Relaxed surfaces of GaCu3 (I4/mmm)

Miller indices refer to the conventional cell with roughly a = 3.6 Å, c = 7.4 Å. A slab's termination, or an adsorbate's site, needn't be the most stable one. Unless it was free, the lattice is the bulk crystal's, which may come from another functional.

A (112) slab (15 Cu and 5 Ga atoms), relaxed in r2SCAN:
20
Lattice="4.4589 0 0 0 5.1696 0 0 0 22.5648" pbc="T T F"
Ga 0.001 0 6.935
Cu 2.225 1.289 7.106
Cu 0.005 2.585 7.062
Cu 2.225 3.88 7.106
Cu 2.962 0 9.196
Cu 0.726 1.285 9.18
Ga 2.966 2.585 9.164
Cu 0.726 3.885 9.18
Ga 1.462 0 11.282
Cu 3.692 1.299 11.282
Cu 1.462 2.585 11.282
Cu 3.692 3.87 11.282
Cu 4.421 0 13.369
Cu 2.198 1.285 13.385
Ga 4.417 2.585 13.4
Cu 2.198 3.885 13.385
Cu 0.699 1.289 15.459
Cu 2.919 2.585 15.503
Cu 0.699 3.88 15.459
Ga 2.923 0 15.63

A (112) slab with H added as an adsorbate (30 Cu, 10 Ga and 1 H atoms), relaxed in r2SCAN with the first 24 atoms held:
41
Lattice="4.4589 5.1696 0 -4.4589 5.1696 0 0 0 22.5648" pbc="T T F"
Ga -4.458 5.17 5.685
Ga 0.001 5.17 5.685
Cu 0.005 2.585 5.812
Cu 0.005 7.754 5.812
Cu -2.234 3.88 5.856
Cu 2.225 3.88 5.856
Cu -2.234 6.459 5.856
Cu 2.225 6.459 5.856
Cu 0.726 1.285 7.93
Ga -1.493 2.585 7.914
Cu 0.726 3.885 7.93
Cu -1.497 5.17 7.946
Cu 2.962 5.17 7.946
Cu 0.726 6.455 7.93
Ga -1.493 7.754 7.914
Cu 0.726 9.054 7.93
Cu -0.767 1.299 10.032
Cu 1.462 2.585 10.032
Cu -0.767 3.87 10.032
Ga -2.997 5.17 10.032
Ga 1.462 5.17 10.032
Cu -0.767 6.469 10.032
Cu 1.462 7.754 10.032
Cu -0.767 9.04 10.032
Ga -0.042 2.585 12.136
Cu -2.274 3.879 12.137
Cu 2.217 3.869 12.147
Cu -0.032 5.179 12.142
Cu 4.427 5.16 12.142
Cu -2.242 6.47 12.147
Cu 2.185 6.46 12.137
Ga -0.04 7.754 12.104
Cu 0.718 1.291 14.203
Cu -1.501 2.585 14.238
Cu 0.718 3.879 14.203
Cu 0.691 6.465 14.249
Cu 0.691 9.044 14.249
Ga -1.551 5.132 14.336
Ga 2.908 5.207 14.336
Cu -1.528 7.754 14.312
H 0.01 7.754 15.148

A (112) slab with H added as an adsorbate (30 Cu, 10 Ga and 1 H atoms), relaxed in r2SCAN with the first 24 atoms held:
41
Lattice="4.4589 5.1696 0 -4.4589 5.1696 0 0 0 22.5648" pbc="T T F"
Ga -4.458 5.17 5.685
Ga 0.001 5.17 5.685
Cu 0.005 2.585 5.812
Cu 0.005 7.754 5.812
Cu -2.234 3.88 5.856
Cu 2.225 3.88 5.856
Cu -2.234 6.459 5.856
Cu 2.225 6.459 5.856
Cu 0.726 1.285 7.93
Ga -1.493 2.585 7.914
Cu 0.726 3.885 7.93
Cu -1.497 5.17 7.946
Cu 2.962 5.17 7.946
Cu 0.726 6.455 7.93
Ga -1.493 7.754 7.914
Cu 0.726 9.054 7.93
Cu -0.767 1.299 10.032
Cu 1.462 2.585 10.032
Cu -0.767 3.87 10.032
Ga -2.997 5.17 10.032
Ga 1.462 5.17 10.032
Cu -0.767 6.469 10.032
Cu 1.462 7.754 10.032
Cu -0.767 9.04 10.032
Cu -0.025 0.03 12.14
Ga -0.034 2.585 12.142
Cu -2.273 3.877 12.117
Cu 2.21 3.889 12.132
Cu -0.026 5.139 12.139
Cu -2.248 6.45 12.132
Cu 2.186 6.462 12.117
Ga -0.068 7.754 12.169
Cu -1.576 2.584 14.227
Cu 0.684 6.459 14.208
Cu 0.684 9.048 14.208
Cu 0.706 1.282 14.262
Cu 0.705 3.886 14.262
Ga -1.526 5.138 14.34
Ga 2.933 5.2 14.341
Cu -1.547 7.755 14.321
H 1.349 2.585 15.147

A (112) slab with S added as an adsorbate (30 Cu, 10 Ga and 1 S atoms), relaxed in r2SCAN with the first 24 atoms held:
41
Lattice="4.4589 5.1696 0 -4.4589 5.1696 0 0 0 22.5648" pbc="T T F"
Ga -4.458 5.17 5.685
Ga 0.001 5.17 5.685
Cu 0.005 2.585 5.812
Cu 0.005 7.754 5.812
Cu -2.234 3.88 5.856
Cu 2.225 3.88 5.856
Cu -2.234 6.459 5.856
Cu 2.225 6.459 5.856
Cu 0.726 1.285 7.93
Ga -1.493 2.585 7.914
Cu 0.726 3.885 7.93
Cu -1.497 5.17 7.946
Cu 2.962 5.17 7.946
Cu 0.726 6.455 7.93
Ga -1.493 7.754 7.914
Cu 0.726 9.054 7.93
Cu -0.767 1.299 10.032
Cu 1.462 2.585 10.032
Cu -0.767 3.87 10.032
Ga -2.997 5.17 10.032
Ga 1.462 5.17 10.032
Cu -0.767 6.469 10.032
Cu 1.462 7.754 10.032
Cu -0.767 9.04 10.032
Ga -0.065 2.585 12.117
Cu -2.27 3.879 12.126
Cu 4.438 5.145 12.132
Cu -0.021 5.194 12.132
Cu 2.189 6.46 12.126
Cu 2.218 3.853 12.164
Cu -2.241 6.486 12.164
Ga -0.029 7.754 12.156
Cu 0.693 1.317 14.189
Cu 0.693 3.853 14.189
Cu -1.527 2.585 14.265
Ga -1.534 5.147 14.291
Ga 2.925 5.192 14.291
Cu 0.733 6.386 14.273
Cu 0.733 9.123 14.273
Cu -1.558 7.754 14.385
S 0.126 7.754 15.898

A (112) slab with S added as an adsorbate (30 Cu, 10 Ga and 1 S atoms), relaxed in r2SCAN with the first 24 atoms held:
41
Lattice="4.4589 5.1696 0 -4.4589 5.1696 0 0 0 22.5648" pbc="T T F"
Ga -4.458 5.17 5.685
Ga 0.001 5.17 5.685
Cu 0.005 2.585 5.812
Cu 0.005 7.754 5.812
Cu -2.234 3.88 5.856
Cu 2.225 3.88 5.856
Cu -2.234 6.459 5.856
Cu 2.225 6.459 5.856
Cu 0.726 1.285 7.93
Ga -1.493 2.585 7.914
Cu 0.726 3.885 7.93
Cu -1.497 5.17 7.946
Cu 2.962 5.17 7.946
Cu 0.726 6.455 7.93
Ga -1.493 7.754 7.914
Cu 0.726 9.054 7.93
Cu -0.767 1.299 10.032
Cu 1.462 2.585 10.032
Cu -0.767 3.87 10.032
Ga -2.997 5.17 10.032
Ga 1.462 5.17 10.032
Cu -0.767 6.469 10.032
Cu 1.462 7.754 10.032
Cu -0.767 9.04 10.032
Ga -0.035 2.574 12.111
Cu -2.264 3.887 12.126
Cu 2.211 3.876 12.147
Cu -0.062 5.177 12.15
Cu 4.422 5.17 12.097
Cu 2.172 6.467 12.14
Ga -0.057 7.743 12.136
Cu -2.247 6.456 12.166
Cu 0.689 1.302 14.178
Cu -1.485 2.599 14.227
Cu 0.7 3.881 14.151
Cu 0.816 6.501 14.249
Cu 0.703 9.08 14.176
Ga 2.948 5.228 14.323
Cu -1.577 7.889 14.295
Ga -1.583 5.047 14.436
S -0.71 6.597 15.887

A (112) slab with S added as an adsorbate (30 Cu, 10 Ga and 1 S atoms), relaxed in r2SCAN with the first 24 atoms held:
41
Lattice="4.4589 5.1696 0 -4.4589 5.1696 0 0 0 22.5648" pbc="T T F"
Ga -4.458 5.17 5.685
Ga 0.001 5.17 5.685
Cu 0.005 2.585 5.812
Cu 0.005 7.754 5.812
Cu -2.234 3.88 5.856
Cu 2.225 3.88 5.856
Cu -2.234 6.459 5.856
Cu 2.225 6.459 5.856
Cu 0.726 1.285 7.93
Ga -1.493 2.585 7.914
Cu 0.726 3.885 7.93
Cu -1.497 5.17 7.946
Cu 2.962 5.17 7.946
Cu 0.726 6.455 7.93
Ga -1.493 7.754 7.914
Cu 0.726 9.054 7.93
Cu -0.767 1.299 10.032
Cu 1.462 2.585 10.032
Cu -0.767 3.87 10.032
Ga -2.997 5.17 10.032
Ga 1.462 5.17 10.032
Cu -0.767 6.469 10.032
Cu 1.462 7.754 10.032
Cu -0.767 9.04 10.032
Cu -0.02 0.025 12.134
Ga -0.023 2.585 12.139
Cu -2.256 3.861 12.115
Cu 2.197 3.889 12.145
Cu -0.02 5.145 12.134
Cu -2.262 6.45 12.145
Cu 2.203 6.478 12.115
Ga -0.091 7.754 12.153
Cu 0.708 6.483 14.184
Cu 0.708 9.026 14.184
Cu 0.656 1.201 14.277
Cu -1.558 2.585 14.262
Cu 0.656 3.968 14.277
Ga -1.537 5.147 14.289
Ga 2.922 5.192 14.289
Cu -1.485 7.754 14.36
S 1.292 2.585 15.87
